Relaxed structures from a DFT study of the ligand transfer F* + SiCl4 → Cl* + SiFCl3, which hands Cl to a top Hf atom (originally bonded to 5 F and 3 O; already with 1 Cl in place of as many F) on fluorinated monoclinic HfO2(-111), with 18.3 F per nm²

They can include metastable forms and reference structures, such as a clean host or a free molecule. Learned potentials proposed many of the starting structures, and made any amorphous part.

A slab (Cl5F47Hf36O48Si), relaxed in r2SCAN+rVV10 with the first 48 atoms held:
137
Lattice="11.8704 0 0 -4.9449 11.0328 0 0 0 27.5" pbc="T T F"
F 9.338 1.95 6.002
F 3.736 5.632 6
F -1.868 9.308 6
F 6.496 1.331 6.55
F 0.893 5.012 6.549
F 7.156 8.689 6.55
F 2.478 2.904 6.79
F 8.741 6.584 6.793
F 3.136 10.257 6.793
F -0.059 2.375 6.91
F 6.208 6.051 6.912
F 0.603 9.726 6.913
F 7.902 3.656 7.112
F 2.297 7.333 7.113
F -3.308 11.009 7.113
F 10.588 0.273 7.436
F 4.982 3.952 7.436
F -0.624 7.63 7.437
O 4.238 0.622 7.831
Hf 9.644 2.478 7.787
O -1.368 4.301 7.831
Hf 4.039 6.155 7.787
O 4.898 7.978 7.832
Hf -1.566 9.832 7.786
Hf 6.326 0.195 8.047
Hf 0.721 3.875 8.045
Hf 6.986 7.552 8.046
Hf 3.796 2.488 8.232
Hf -1.809 6.166 8.234
Hf 4.457 9.844 8.233
F 8.348 0.873 8.5
F 2.743 4.551 8.499
F -2.862 8.229 8.502
Hf 0.484 0.349 8.714
Hf 6.749 4.027 8.713
Hf 1.143 7.705 8.713
F 1.806 2.053 8.871
O 5.873 2.157 8.941
F 8.072 5.729 8.873
O 0.267 5.835 8.941
F 2.467 9.407 8.875
O 6.533 9.512 8.942
O -0.677 2.062 9.205
O 5.588 5.74 9.205
O -0.017 9.419 9.206
O 8.494 3.226 9.455
O 2.889 6.904 9.455
O -2.716 10.583 9.456
O 3.811 2.914 10.169
O -1.794 6.593 10.172
O 4.473 10.266 10.174
O 6.603 0.204 10.482
O 0.995 3.881 10.475
O 7.262 7.557 10.483
O 0.21 0.25 10.817
O 6.477 3.927 10.816
O 0.871 7.607 10.815
Hf 5.5 1.973 11.089
Hf -0.101 5.65 11.086
Hf 6.165 9.327 11.093
O 4.209 0.42 11.263
Hf -0.297 2.313 11.3
O -1.396 4.097 11.257
Hf 5.974 5.988 11.301
O 4.872 7.775 11.273
Hf 0.368 9.667 11.298
O 9.629 1.683 11.534
Hf 8.532 3.473 11.512
O 4.026 5.363 11.535
Hf 2.925 7.149 11.512
O -1.578 9.038 11.54
Hf -2.68 10.824 11.514
Hf 8.345 0.127 11.716
Hf 2.737 3.812 11.71
Hf -2.867 7.481 11.72
O 1.754 1.856 11.982
O 8.027 5.524 11.991
O 2.423 9.204 11.987
O 7.244 1.902 12.342
O 1.637 5.582 12.331
O -3.963 9.255 12.337
O 4.423 2.864 12.632
O -1.171 6.532 12.639
O 5.094 10.221 12.648
O 0.405 9.92 13.348
O -0.273 2.567 13.358
O 6.007 6.228 13.354
O 2.65 0.057 13.602
O 8.934 3.724 13.6
O 3.306 7.398 13.608
F 0.17 0.065 13.92
O 2.364 3.629 13.851
F 6.426 3.729 13.923
O -3.237 7.287 13.858
F 0.829 7.41 13.927
O 3.033 10.973 13.85
Hf 1.49 1.767 14.073
Hf 7.756 5.424 14.095
Hf 2.153 9.116 14.086
F 5.479 1.227 14.299
F -0.104 4.889 14.347
F 6.158 8.566 14.305
Hf 4.433 3.29 14.571
Hf -1.157 6.964 14.572
Hf 5.113 10.65 14.584
Hf 7.51 1.904 14.717
Hf 1.926 5.592 14.751
Hf -3.686 9.253 14.757
O -1.595 8.833 14.941
O 9.599 1.491 14.954
O 4.008 5.162 14.958
Hf 4.861 6.986 15.038
Hf -0.751 10.662 15.035
Hf -1.418 3.304 15.065
F 3.237 1.834 15.376
F -2.342 5.493 15.37
F 3.922 9.184 15.37
F 0.336 2.117 15.68
F 6.601 5.807 15.695
F 0.982 9.466 15.68
F 8.248 3.423 15.856
F 2.717 7.075 15.91
F -2.868 10.728 15.91
F 5.745 2.875 16.011
F 0.178 6.57 16.013
F 6.499 10.198 15.978
F 7.308 0.75 16.202
F 1.782 4.447 16.249
F 8.045 8.093 16.244
F 4.524 0.16 16.816
F 5.178 7.52 16.82
Cl -1.144 3.78 17.351
Cl 9.749 0.248 18.195
Cl 2.242 9.232 18.547
Cl 6.839 1.426 19.269
Si 3.14 10.876 19.301
Cl 3.729 10.513 21.199

A slab (Cl5F47Hf36O48Si), relaxed in r2SCAN+rVV10 with the first 48 atoms held:
137
Lattice="11.8704 0 0 -4.9449 11.0328 0 0 0 27.5" pbc="T T F"
F 9.338 1.95 6.002
F 3.736 5.632 6
F -1.868 9.308 6
F 6.496 1.331 6.55
F 0.893 5.012 6.549
F 7.156 8.689 6.55
F 2.478 2.904 6.79
F 8.741 6.584 6.793
F 3.136 10.257 6.793
F -0.059 2.375 6.91
F 6.208 6.051 6.912
F 0.603 9.726 6.913
F 7.902 3.656 7.112
F 2.297 7.333 7.113
F -3.308 11.009 7.113
F 10.588 0.273 7.436
F 4.982 3.952 7.436
F -0.624 7.63 7.437
O 4.238 0.622 7.831
Hf 9.644 2.478 7.787
O -1.368 4.301 7.831
Hf 4.039 6.155 7.787
O 4.898 7.978 7.832
Hf -1.566 9.832 7.786
Hf 6.326 0.195 8.047
Hf 0.721 3.875 8.045
Hf 6.986 7.552 8.046
Hf 3.796 2.488 8.232
Hf -1.809 6.166 8.234
Hf 4.457 9.844 8.233
F 8.348 0.873 8.5
F 2.743 4.551 8.499
F -2.862 8.229 8.502
Hf 0.484 0.349 8.714
Hf 6.749 4.027 8.713
Hf 1.143 7.705 8.713
F 1.806 2.053 8.871
O 5.873 2.157 8.941
F 8.072 5.729 8.873
O 0.267 5.835 8.941
F 2.467 9.407 8.875
O 6.533 9.512 8.942
O -0.677 2.062 9.205
O 5.588 5.74 9.205
O -0.017 9.419 9.206
O 8.494 3.226 9.455
O 2.889 6.904 9.455
O -2.716 10.583 9.456
O 3.811 2.914 10.168
O -1.794 6.593 10.172
O 4.472 10.266 10.174
O 6.602 0.203 10.481
O 0.995 3.88 10.475
O 7.262 7.557 10.482
O 0.21 0.25 10.817
O 6.476 3.927 10.815
O 0.872 7.608 10.815
Hf 5.502 1.972 11.087
Hf -0.101 5.65 11.085
Hf 6.164 9.328 11.093
O 4.21 0.419 11.266
Hf -0.297 2.312 11.299
O -1.394 4.097 11.257
Hf 5.975 5.987 11.299
O 4.872 7.775 11.273
Hf 0.368 9.666 11.299
O 9.629 1.683 11.534
Hf 8.532 3.471 11.512
O 4.026 5.363 11.535
Hf 2.924 7.149 11.512
O -1.578 9.037 11.54
Hf -2.681 10.823 11.514
Hf 8.343 0.129 11.718
Hf 2.736 3.811 11.709
Hf -2.869 7.482 11.72
O 1.754 1.854 11.984
O 8.026 5.525 11.99
O 2.422 9.206 11.99
O 7.243 1.902 12.338
O 1.637 5.582 12.33
O -3.964 9.256 12.334
O 4.424 2.863 12.631
O -1.171 6.534 12.638
O 5.093 10.224 12.648
O -0.276 2.557 13.359
O 6.008 6.225 13.352
O 0.402 9.911 13.353
O 2.653 0.056 13.603
O 8.943 3.729 13.596
O 3.311 7.402 13.604
F 0.172 0.058 13.933
O 2.363 3.626 13.85
F 6.429 3.727 13.921
O -3.238 7.288 13.86
F 0.832 7.408 13.927
O 3.029 10.975 13.857
Hf 1.49 1.762 14.076
Hf 7.76 5.42 14.095
Hf 2.154 9.114 14.091
F 5.478 1.22 14.297
F -0.103 4.885 14.339
F 6.159 8.566 14.297
Hf 4.434 3.287 14.567
Hf -1.156 6.964 14.57
Hf 5.112 10.653 14.584
Hf 7.501 1.898 14.741
Hf 1.922 5.586 14.755
Hf -3.693 9.247 14.769
O 9.593 1.491 14.969
O 4.007 5.159 14.955
Hf 4.863 6.981 15.023
O -1.6 8.83 14.955
Hf -0.753 10.657 15.034
Hf -1.418 3.303 15.057
F 3.24 1.833 15.377
F -2.34 5.497 15.369
F 3.924 9.186 15.369
F 0.336 2.116 15.68
F 6.602 5.799 15.693
F 0.989 9.466 15.69
F 8.249 3.433 15.853
F 2.716 7.073 15.901
F -2.882 10.731 15.909
F 5.753 2.865 16.004
F 0.184 6.559 16.007
F 6.477 10.187 15.989
F 7.303 0.755 16.228
F 1.785 4.439 16.251
F 8.035 8.09 16.256
F 4.514 0.154 16.816
F 5.187 7.521 16.802
Cl -1.134 3.801 17.34
Cl 9.735 0.528 18.266
Cl 2.7 9.015 18.518
Si 4.218 9.99 19.428
Cl 5.797 8.769 19.7
Cl 3.585 10.708 21.206

A slab (Cl5F47Hf36O48Si), relaxed in r2SCAN+rVV10 with the first 48 atoms held:
137
Lattice="11.8704 0 0 -4.9449 11.0328 0 0 0 27.5" pbc="T T F"
F 9.338 1.95 6.002
F 3.736 5.632 6
F -1.868 9.308 6
F 6.496 1.331 6.55
F 0.893 5.012 6.549
F 7.156 8.689 6.55
F 2.478 2.904 6.79
F 8.741 6.584 6.793
F 3.136 10.257 6.793
F -0.059 2.375 6.91
F 6.208 6.051 6.912
F 0.603 9.726 6.913
F 7.902 3.656 7.112
F 2.297 7.333 7.113
F -3.308 11.009 7.113
F 10.588 0.273 7.436
F 4.982 3.952 7.436
F -0.624 7.63 7.437
O 4.238 0.622 7.831
Hf 9.644 2.478 7.787
O -1.368 4.301 7.831
Hf 4.039 6.155 7.787
O 4.898 7.978 7.832
Hf -1.566 9.832 7.786
Hf 6.326 0.195 8.047
Hf 0.721 3.875 8.045
Hf 6.986 7.552 8.046
Hf 3.796 2.488 8.232
Hf -1.809 6.166 8.234
Hf 4.457 9.844 8.233
F 8.348 0.873 8.5
F 2.743 4.551 8.499
F -2.862 8.229 8.502
Hf 0.484 0.349 8.714
Hf 6.749 4.027 8.713
Hf 1.143 7.705 8.713
F 1.806 2.053 8.871
O 5.873 2.157 8.941
F 8.072 5.729 8.873
O 0.267 5.835 8.941
F 2.467 9.407 8.875
O 6.533 9.512 8.942
O -0.677 2.062 9.205
O 5.588 5.74 9.205
O -0.017 9.419 9.206
O 8.494 3.226 9.455
O 2.889 6.904 9.455
O -2.716 10.583 9.456
O 3.811 2.914 10.168
O -1.795 6.593 10.172
O 4.472 10.265 10.173
O 6.601 0.204 10.481
O 0.995 3.881 10.476
O 7.262 7.557 10.483
O 0.21 0.249 10.817
O 6.476 3.927 10.816
O 0.871 7.608 10.814
Hf 5.501 1.973 11.088
Hf -0.101 5.65 11.085
Hf 6.165 9.327 11.092
O 4.209 0.419 11.266
Hf -0.298 2.312 11.299
O -1.394 4.097 11.256
Hf 5.975 5.988 11.302
O 4.872 7.775 11.274
Hf 0.367 9.666 11.299
O 9.628 1.683 11.532
Hf 8.532 3.473 11.512
O 4.026 5.363 11.537
Hf 2.924 7.15 11.513
O -1.579 9.037 11.541
Hf -2.681 10.824 11.514
Hf 8.343 0.128 11.715
Hf 2.736 3.812 11.709
Hf -2.868 7.481 11.722
O 1.753 1.855 11.984
O 8.025 5.525 11.992
O 2.421 9.206 11.989
O 7.243 1.903 12.341
O 1.637 5.583 12.331
O -3.964 9.255 12.339
O 4.422 2.863 12.63
O -1.171 6.534 12.638
O 5.094 10.223 12.644
O -0.277 2.559 13.358
O 6.01 6.229 13.356
O 0.403 9.914 13.353
O 2.65 0.054 13.603
O 8.943 3.728 13.593
O 3.308 7.401 13.607
O 2.362 3.629 13.849
O 3.031 10.975 13.849
F 0.17 0.061 13.929
F 6.425 3.729 13.917
O -3.236 7.286 13.861
F 0.83 7.412 13.926
Hf 1.489 1.765 14.075
Hf 7.758 5.42 14.099
Hf 2.153 9.115 14.091
F 5.476 1.225 14.297
F -0.104 4.885 14.341
F 6.156 8.571 14.304
Hf 4.431 3.291 14.567
Hf -1.156 6.965 14.57
Hf 5.108 10.656 14.578
Hf 7.502 1.903 14.725
Hf 1.923 5.592 14.753
Hf -3.69 9.253 14.757
O 9.59 1.494 14.966
O 4.007 5.163 14.956
Hf 4.863 6.985 15.034
O -1.598 8.832 14.952
Hf -0.752 10.659 15.035
Hf -1.419 3.304 15.062
F 3.237 1.836 15.376
F -2.336 5.495 15.373
F 3.921 9.191 15.372
F 0.336 2.123 15.68
F 6.6 5.804 15.697
F 0.991 9.47 15.692
F 8.237 3.445 15.839
F 2.716 7.078 15.906
F -2.882 10.734 15.907
F 5.747 2.873 16.006
F 0.183 6.56 16.007
F 6.47 10.204 15.989
F 7.302 0.75 16.206
F 1.782 4.442 16.248
F 8.03 8.1 16.247
F 4.514 0.161 16.815
F 5.178 7.519 16.816
Cl -1.151 3.775 17.353
Cl 9.729 0.144 18.271
Cl 7.437 2.487 18.895
Si 8.715 1.163 19.717
Cl 2.746 10.862 20.834
Cl 10.062 2.134 20.865

A slab (Cl2F46Hf36O48), relaxed in r2SCAN+rVV10 with the first 48 atoms held:
132
Lattice="11.8704 0 0 -4.9449 11.0328 0 0 0 27.5" pbc="T T F"
F 9.338 1.95 6.002
F 3.736 5.632 6
F -1.868 9.308 6
F 6.496 1.331 6.55
F 0.893 5.012 6.549
F 7.156 8.689 6.55
F 2.478 2.904 6.79
F 8.741 6.584 6.793
F 3.136 10.257 6.793
F -0.059 2.375 6.91
F 6.208 6.051 6.912
F 0.603 9.726 6.913
F 7.902 3.656 7.112
F 2.297 7.333 7.113
F -3.308 11.009 7.113
F 10.588 0.273 7.436
F 4.982 3.952 7.436
F -0.624 7.63 7.437
O 4.238 0.622 7.831
Hf 9.644 2.478 7.787
O -1.368 4.301 7.831
Hf 4.039 6.155 7.787
O 4.898 7.978 7.832
Hf -1.566 9.832 7.786
Hf 6.326 0.195 8.047
Hf 0.721 3.875 8.045
Hf 6.986 7.552 8.046
Hf 3.796 2.488 8.232
Hf -1.809 6.166 8.234
Hf 4.457 9.844 8.233
F 8.348 0.873 8.5
F 2.743 4.551 8.499
F -2.862 8.229 8.502
Hf 0.484 0.349 8.714
Hf 6.749 4.027 8.713
Hf 1.143 7.705 8.713
F 1.806 2.053 8.871
O 5.873 2.157 8.941
F 8.072 5.729 8.873
O 0.267 5.835 8.941
F 2.467 9.407 8.875
O 6.533 9.512 8.942
O -0.677 2.062 9.205
O 5.588 5.74 9.205
O -0.017 9.419 9.206
O 8.494 3.226 9.455
O 2.889 6.904 9.455
O -2.716 10.583 9.456
O 3.813 2.9 10.173
O -1.792 6.593 10.174
O 4.465 10.222 10.2
O 6.626 0.189 10.513
O 0.987 3.905 10.504
O 7.265 7.577 10.531
O 0.215 0.253 10.826
O 6.466 3.901 10.817
O 0.87 7.608 10.815
Hf 5.504 1.963 11.119
Hf -0.156 5.664 11.123
Hf 6.171 9.346 11.144
O -1.426 4.088 11.238
O 4.21 0.424 11.252
Hf -0.314 2.331 11.308
Hf 5.971 5.976 11.284
O 4.883 7.768 11.34
Hf 0.388 9.674 11.312
O 9.617 1.667 11.486
Hf 8.527 3.442 11.506
O 3.991 5.367 11.47
Hf 2.934 7.17 11.464
O -1.562 9.046 11.518
Hf -2.665 10.832 11.51
Hf 2.776 3.787 11.688
Hf -2.822 7.476 11.738
Hf 8.392 0.074 11.781
O 8.009 5.513 11.932
O 1.748 1.885 11.955
O 2.439 9.157 12.033
O 1.631 5.61 12.337
O 7.227 1.85 12.382
O -3.929 9.298 12.388
O 4.459 2.887 12.673
O -1.21 6.449 12.701
O 5.156 10.245 12.708
O 5.873 5.934 13.339
O 0.474 10.042 13.339
O -0.249 2.694 13.372
O 2.606 0.134 13.576
O 8.769 3.666 13.593
O 3.228 7.275 13.629
O 8.531 7.23 13.776
O 2.37 3.683 13.88
O 3.04 10.846 13.921
Hf 1.464 1.816 14.02
Hf 7.719 5.372 13.999
F 0.672 7.433 13.989
F 6.154 8.36 14.089
F 0.159 0.116 14.163
Hf 2.077 9.07 14.157
O 9.625 1.498 14.393
F 6.424 3.643 14.392
Hf 1.992 5.715 14.397
F 5.452 1.335 14.495
O -1.579 8.921 14.497
Hf 7.636 1.848 14.562
Hf -3.657 9.182 14.638
Hf 4.373 3.309 14.711
F 0.035 5.066 14.747
Hf -1.336 6.999 14.779
Hf 5.123 10.646 14.754
Hf 4.906 6.951 15.037
Hf -0.789 10.706 15.031
O 3.871 5.212 15.098
Hf -1.394 3.174 15.316
F 9.438 5.321 15.302
F 3.964 9.012 15.347
F 3.137 1.805 15.372
F 0.589 2.49 15.716
F 6.7 6.025 15.663
F 0.923 9.535 15.709
F 2.232 7.084 15.84
F 6.613 9.605 15.929
F -2.831 10.556 15.903
F 8.478 3.123 15.982
F -3.132 7.839 16.06
F 7.344 0.843 16.158
F -0.396 7.11 16.411
F 5.117 3.126 16.452
F 4.416 0.122 16.842
Cl 10.406 0.929 16.891
F 4.885 7.23 16.893
Cl -0.976 4.12 17.444
